Relaxed structures: P4/nmm Ba2OTe(001) on F-43m CdSe(110)

6 cells of Ba2OTe(001) on 6 of CdSe(110), with [100] along [1-1-1]; the film is strained by +5.0% and −1.0% in the plane and −0.4% along its normal. The learned potential PET-MAD placed the film on the substrate, for up to three pairs of terminations. DFT then relaxed up to 6 Å on each side of the interface, with the rest of the substrate held and the rest of the film rigid, and the same atoms of each slab alone.

The interface (48 Ba, 66 Cd, 24 O, 66 Se and 24 Te atoms), relaxed in r2SCAN+rVV10:
228
Lattice="8.6421 6.1109 0 -8.6421 12.2218 0 0 0 56" pbc="T T F"
Se 2.166 1.693 7.457
Se -2.155 7.804 7.457
Se 2.166 7.804 7.457
Se 6.487 7.804 7.457
Se -2.155 13.915 7.457
Se 2.166 13.915 7.457
Cd 0.005 0.479 8.189
Cd -4.316 6.59 8.189
Cd 0.005 6.59 8.189
Cd 4.326 6.59 8.189
Cd -4.316 12.701 8.189
Cd 0.005 12.701 8.189
Cd -2.156 3.071 9.681
Cd 2.165 3.071 9.681
Cd -6.477 9.182 9.681
Cd -2.156 9.182 9.681
Cd 2.165 9.182 9.681
Cd -2.156 15.293 9.681
Se 0.004 4.598 9.851
Se 4.325 4.598 9.851
Se -4.318 10.708 9.851
Se 0.003 10.708 9.851
Se 4.325 10.708 9.851
Se 0.004 16.819 9.851
Se 2.165 1.574 11.919
Se -2.156 7.685 11.919
Se 2.165 7.685 11.919
Se 6.486 7.685 11.919
Se -2.156 13.796 11.919
Se 2.165 13.796 11.919
Cd 0.005 0.041 12.008
Cd -4.316 6.152 12.008
Cd 0.005 6.152 12.008
Cd 4.326 6.152 12.008
Cd -4.316 12.263 12.008
Cd 0.005 12.263 12.008
Cd -2.16 3.056 14.113
Cd 2.16 3.055 14.113
Se 0 4.583 14.113
Se 4.321 4.583 14.113
Cd -6.482 9.166 14.113
Cd -2.16 9.166 14.113
Cd 2.16 9.166 14.113
Se -4.321 10.694 14.113
Se 0 10.694 14.113
Se 4.321 10.694 14.113
Cd -2.16 15.277 14.113
Se 0 16.805 14.113
Cd 0 0 16.274
Se 2.161 1.528 16.274
Cd -4.321 6.111 16.274
Cd 0 6.111 16.274
Cd 4.321 6.111 16.274
Se -2.16 7.639 16.274
Se 2.16 7.639 16.274
Se 6.482 7.639 16.274
Cd -4.321 12.222 16.274
Cd 0 12.222 16.274
Se -2.16 13.749 16.274
Se 2.16 13.75 16.274
Cd -2.16 3.056 18.434
Cd 2.16 3.055 18.434
Se 0 4.583 18.434
Se 4.321 4.583 18.434
Cd -6.482 9.166 18.434
Cd -2.16 9.166 18.434
Cd 2.16 9.166 18.434
Se -4.321 10.694 18.434
Se 0 10.694 18.434
Se 4.321 10.694 18.434
Cd -2.16 15.277 18.434
Se 0 16.805 18.434
Cd 0 0 20.595
Se 2.16 1.528 20.595
Cd -4.321 6.111 20.595
Cd 0 6.111 20.595
Cd 4.321 6.111 20.595
Se -2.16 7.639 20.595
Se 2.16 7.639 20.595
Se 6.482 7.639 20.595
Cd -4.321 12.222 20.595
Cd 0 12.222 20.595
Se -2.16 13.749 20.595
Se 2.16 13.75 20.595
Cd -2.16 3.056 22.755
Cd 2.16 3.055 22.755
Se 0 4.583 22.755
Se 4.321 4.583 22.755
Cd -6.482 9.166 22.755
Cd -2.16 9.166 22.755
Cd 2.16 9.166 22.755
Se -4.321 10.694 22.755
Se 0 10.694 22.755
Se 4.321 10.694 22.755
Cd -2.16 15.277 22.755
Se 0 16.805 22.755
Cd 0.056 6.211 24.804
Cd -4.356 12.263 24.847
Se 2.174 13.656 24.79
Se 2.12 1.557 24.926
Cd 8.583 6.145 24.863
Se -2.172 7.616 24.874
Se 2.254 7.667 24.947
Cd -0.073 12.292 24.878
Cd 4.364 6.028 25.009
Se 6.439 7.691 24.965
Cd 4.343 12.121 25.02
Se -2.227 13.811 24.953
Se -0.076 4.538 26.88
Cd -2.098 9.292 26.91
Se -4.432 10.549 26.872
Cd 2.027 15.17 26.915
Cd 2.212 3.216 27.022
Cd 2.319 9.342 27.044
Se 0.075 10.742 26.981
Se -0.138 16.704 26.96
Cd 6.256 9.255 27.131
Se 4.378 4.659 27.325
Cd -2.252 15.085 27.327
Se 4.347 11.001 27.414
Cd 0.01 6.656 28.275
Cd -0.137 0.474 28.433
Cd -4.525 12.5 28.552
Se 2.033 1.664 29.137
Se 1.965 13.749 29.067
Se 2.041 7.918 29.244
Se 6.397 7.778 29.323
Se -1.887 8.133 29.254
Se -2.203 13.335 29.282
Cd 0.115 11.806 29.419
Cd 4.141 6.365 29.459
Cd -4.231 7.105 29.627
Ba 0.006 7.144 32.026
Ba 4.425 9.979 31.988
Ba 2.973 2.983 32.096
Te 0.663 10.833 32.08
Ba -2.884 11.205 32.05
Ba 7.357 6.125 32.152
Ba 1.324 14.424 32.157
Te 3.739 6.424 32.387
Te -0.599 3.673 32.522
Te -3.774 7.42 32.493
Te -6.378 11.684 32.502
Te -2.12 14.885 32.665
O 0.034 7.222 34.45
O 4.283 10.056 34.378
O -2.821 11.144 34.44
O 2.93 3.044 34.528
O 7.272 6.176 34.537
O 1.469 14.229 34.592
Ba 0.793 1.529 35.303
Ba 5.082 4.557 35.319
Ba -2.103 5.576 35.251
Ba 2.193 8.622 35.311
Ba -5.054 9.676 35.306
Ba -0.687 12.759 35.287
Ba 1.46 5.053 35.426
Ba 2.937 12.206 35.432
Ba -4.264 13.222 35.445
Ba 5.827 8.142 35.479
Ba -1.432 9.178 35.51
Ba 0.002 16.308 35.512
O -0.688 3.552 36.246
O 3.633 6.608 36.246
O -3.569 7.626 36.246
O 0.753 10.682 36.246
O -6.449 11.7 36.246
O -2.128 14.756 36.246
Te 2.917 3.044 38.344
Te 7.238 6.099 38.344
Te 0.036 7.118 38.344
Te 4.358 10.173 38.344
Te -2.844 11.192 38.344
Te 1.477 14.247 38.344
Ba -0.689 3.554 38.675
Ba 3.632 6.609 38.675
Ba -3.569 7.627 38.675
Ba 0.752 10.683 38.675
Ba -6.45 11.701 38.675
Ba -2.129 14.757 38.675
Ba 2.908 3.045 42.016
Ba 7.229 6.1 42.016
Ba 0.028 7.119 42.016
Ba 4.349 10.174 42.016
Ba -2.853 11.193 42.016
Ba 1.468 14.248 42.016
Te -0.689 3.552 42.347
Te 3.632 6.608 42.347
Te -3.57 7.626 42.347
Te 0.751 10.682 42.347
Te -6.451 11.7 42.347
Te -2.13 14.756 42.347
O 2.914 3.043 44.445
O 7.235 6.099 44.445
O 0.033 7.117 44.445
O 4.354 10.173 44.445
O -2.848 11.191 44.445
O 1.474 14.247 44.445
Ba 0.745 1.51 45.221
Ba 5.066 4.566 45.221
Ba -2.135 5.584 45.221
Ba 2.186 8.639 45.221
Ba -5.016 9.658 45.221
Ba -0.695 12.713 45.221
Ba 1.463 5.078 45.388
Ba 5.784 8.133 45.388
Ba -1.418 9.152 45.388
Ba 2.903 12.207 45.388
Ba -4.298 13.226 45.388
Ba 0.023 16.281 45.388
O -0.677 3.561 46.182
O 3.644 6.616 46.182
O -3.558 7.635 46.182
O 0.763 10.69 46.182
O -6.438 11.708 46.182
O -2.117 14.764 46.182
Te 2.926 3.048 48.251
Te 7.247 6.103 48.251
Te 0.045 7.122 48.251
Te 4.366 10.177 48.251
Te -2.836 11.196 48.251
Te 1.485 14.251 48.251
Ba -0.681 3.556 48.554
Ba 3.641 6.611 48.554
Ba -3.561 7.63 48.554
Ba 0.76 10.685 48.554
Ba -6.442 11.704 48.554
Ba -2.121 14.759 48.554

The strained slab of P4/nmm Ba2OTe(001) alone (48 Ba, 24 O and 24 Te atoms), relaxed in r2SCAN+rVV10:
96
Lattice="8.6421 6.1109 0 -8.6421 12.2218 0 0 0 30.24" pbc="T T F"
Ba 2.921 3.062 6.911
Ba 7.246 6.116 6.912
Ba 0.039 7.137 6.909
Ba 4.363 10.187 6.913
Ba -2.84 11.21 6.912
Ba 1.482 14.263 6.912
Te -0.673 3.571 7.214
Te 3.647 6.625 7.216
Te -3.556 7.642 7.218
Te 0.766 10.699 7.213
Te -6.436 11.718 7.216
Te -2.115 14.772 7.215
O 2.923 3.063 9.285
O 7.241 6.115 9.286
O 0.04 7.139 9.282
O 4.367 10.191 9.287
O -2.837 11.211 9.284
O 1.481 14.263 9.286
Ba 0.758 1.527 10.078
Ba 5.074 4.581 10.073
Ba -2.124 5.597 10.071
Ba 2.193 8.657 10.076
Ba -5.009 9.677 10.077
Ba -0.68 12.726 10.072
Ba 1.473 5.092 10.248
Ba 5.794 8.14 10.249
Ba -1.414 9.157 10.248
Ba -4.283 13.238 10.247
Ba 2.915 12.219 10.252
Ba 0.028 16.291 10.251
O -0.694 3.557 11.023
O 3.627 6.612 11.023
O -3.575 7.631 11.023
O 0.746 10.686 11.023
O -6.456 11.705 11.023
O -2.135 14.76 11.023
Te 2.91 3.048 13.121
Te 7.232 6.104 13.121
Te 0.03 7.122 13.121
Te 4.351 10.178 13.121
Te -2.851 11.196 13.121
Te 1.47 14.252 13.121
Ba -0.695 3.558 13.452
Ba 3.626 6.613 13.452
Ba -3.576 7.632 13.452
Ba 0.745 10.687 13.452
Ba -6.457 11.706 13.452
Ba -2.136 14.761 13.452
Ba 2.902 3.049 16.793
Ba 7.223 6.105 16.793
Ba 0.021 7.123 16.793
Ba 4.342 10.179 16.793
Ba -2.86 11.197 16.793
Ba 1.461 14.253 16.793
Te -0.696 3.557 17.124
Te 3.625 6.612 17.124
Te -3.576 7.631 17.124
Te 0.745 10.686 17.124
Te -6.457 11.705 17.124
Te -2.136 14.76 17.124
O 2.907 3.048 19.222
O 7.228 6.103 19.222
O 0.027 7.122 19.222
O 4.348 10.177 19.222
O -2.854 11.196 19.222
O 1.467 14.251 19.222
Ba 0.739 1.515 19.998
Ba 5.06 4.57 19.998
Ba -2.142 5.589 19.998
Ba 2.179 8.644 19.998
Ba -5.023 9.663 19.998
Ba -0.702 12.718 19.998
Ba 1.456 5.082 20.165
Ba 5.777 8.138 20.165
Ba -1.424 9.156 20.165
Ba 2.897 12.212 20.165
Ba -4.305 13.23 20.165
Ba 0.016 16.286 20.165
O -0.683 3.565 20.959
O 3.638 6.62 20.959
O -3.564 7.639 20.959
O 0.757 10.694 20.959
O -6.445 11.713 20.959
O -2.124 14.768 20.959
Te 2.919 3.053 23.027
Te 7.24 6.108 23.027
Te 0.038 7.126 23.027
Te 4.359 10.182 23.027
Te -2.842 11.2 23.027
Te 1.479 14.256 23.027
Ba -0.687 3.56 23.331
Ba 3.634 6.616 23.331
Ba -3.568 7.634 23.331
Ba 0.753 10.69 23.331
Ba -6.448 11.708 23.331
Ba -2.127 14.764 23.331
